Relaxed structures: Cmcm NbB(001) on Pnma MoGe2(100)

2 cells of NbB(001) on 1 of MoGe2(100), with [100] along [010]; the film is strained by +4.8% and −1.9% in the plane and −0.7% along its normal. The learned potential PET-MAD placed the film on the substrate, for up to three pairs of terminations. DFT then relaxed up to 6 Å on each side of the interface, with the rest of the substrate held and the rest of the film rigid, and the same atoms of each slab alone.

The interface (16 B, 16 Ge, 8 Mo and 16 Nb atoms), relaxed in r2SCAN+rVV10:
56
Lattice="3.4513 0 0 0 8.5604 0 0 0 38.4" pbc="T T F"
Ge 0.867 7.589 7.272
Ge 0.858 3.915 7.552
Mo 2.585 5.75 8.313
Mo 0.863 1.462 8.399
Ge 2.591 8.208 9.021
Ge 2.588 3.132 9.449
Ge 0.862 5.39 10.232
Ge 0.864 0.339 10.726
Mo 0.862 2.801 11.477
Mo 2.589 7.077 11.451
Ge 2.588 4.621 12.169
Ge 2.588 1.124 12.613
Ge 0.863 7.437 13.415
Ge 0.863 3.938 13.885
Mo 0.863 1.475 14.619
Mo 2.589 5.745 14.618
Ge 2.589 8.217 15.314
Ge 2.589 3.153 15.8
Ge 0.863 5.458 16.572
Ge 0.863 0.321 17.03
Mo 0.863 2.757 17.846
Mo 2.589 7.116 17.791
Ge 2.589 4.678 18.364
Ge 2.589 0.916 18.99
B 2.59 5.839 20.238
Nb 0.864 7.523 20.199
B 0.864 1.626 20.292
Nb 2.59 3.289 20.365
Nb 2.59 0.786 21.814
Nb 0.864 5.104 21.794
B 2.59 6.865 21.791
B 0.864 2.57 21.863
B 0.864 1.539 23.394
Nb 2.59 3.283 23.409
B 2.59 5.819 23.372
Nb 0.864 7.562 23.369
Nb 2.59 0.799 24.949
Nb 0.864 5.085 24.943
B 2.59 6.835 24.946
B 0.864 2.543 24.961
B 0.864 1.546 26.514
Nb 2.59 3.291 26.513
B 2.59 5.826 26.514
Nb 0.864 7.571 26.513
Nb 2.589 0.811 28.097
B 0.863 2.547 28.071
Nb 0.864 5.091 28.097
B 2.589 6.827 28.071
B 0.864 1.52 29.634
B 2.59 5.8 29.634
Nb 2.59 3.304 29.704
Nb 0.864 7.584 29.704
B 0.865 2.477 31.115
B 2.59 6.757 31.115
Nb 2.589 0.881 31.191
Nb 0.863 5.162 31.191

The slab of Pnma MoGe2(100) alone (16 Ge and 8 Mo atoms), relaxed in r2SCAN+rVV10:
24
Lattice="3.4513 0 0 0 8.5604 0 0 0 25.6" pbc="T T F"
Ge 0.867 7.589 7.047
Ge 0.858 3.915 7.327
Mo 2.585 5.75 8.088
Mo 0.863 1.462 8.174
Ge 2.591 8.208 8.796
Ge 2.588 3.132 9.224
Ge 0.862 5.39 10.007
Ge 0.864 0.339 10.501
Mo 2.589 7.077 11.226
Mo 0.862 2.801 11.252
Ge 2.588 4.621 11.944
Ge 2.588 1.124 12.388
Ge 0.863 7.437 13.19
Ge 0.863 3.941 13.672
Mo 0.863 1.476 14.378
Mo 2.588 5.754 14.372
Ge 2.588 8.207 15.095
Ge 2.588 3.16 15.573
Ge 0.863 5.402 16.41
Ge 0.863 0.345 16.835
Mo 0.863 2.824 17.503
Mo 2.588 7.095 17.472
Ge 2.588 4.666 18.333
Ge 2.588 1.009 18.604

The strained slab of Cmcm NbB(001) alone (16 B and 16 Nb atoms), relaxed in r2SCAN+rVV10:
32
Lattice="3.4513 0 0 0 8.5604 0 0 0 24" pbc="T T F"
B 0.866 1.62 6.638
Nb 2.591 3.227 6.582
B 2.591 5.9 6.638
Nb 0.866 7.508 6.582
Nb 2.591 0.794 8.035
Nb 0.865 5.074 8.035
B 0.866 2.588 8.113
B 2.591 6.869 8.113
Nb 2.591 3.269 9.646
Nb 0.865 7.549 9.646
B 0.866 1.539 9.665
B 2.591 5.819 9.665
Nb 2.591 0.807 11.217
B 0.866 2.551 11.229
Nb 0.865 5.087 11.217
B 2.591 6.832 11.229
B 0.866 1.545 12.782
Nb 2.591 3.291 12.782
B 2.591 5.826 12.782
Nb 0.866 7.571 12.782
B 0.865 2.546 14.34
B 2.59 6.827 14.34
Nb 2.591 0.81 14.366
Nb 0.865 5.09 14.366
B 0.866 1.52 15.903
B 2.591 5.8 15.903
Nb 2.591 3.303 15.973
Nb 0.866 7.583 15.973
B 0.866 2.476 17.384
B 2.592 6.756 17.384
Nb 2.59 0.881 17.46
Nb 0.865 5.161 17.46
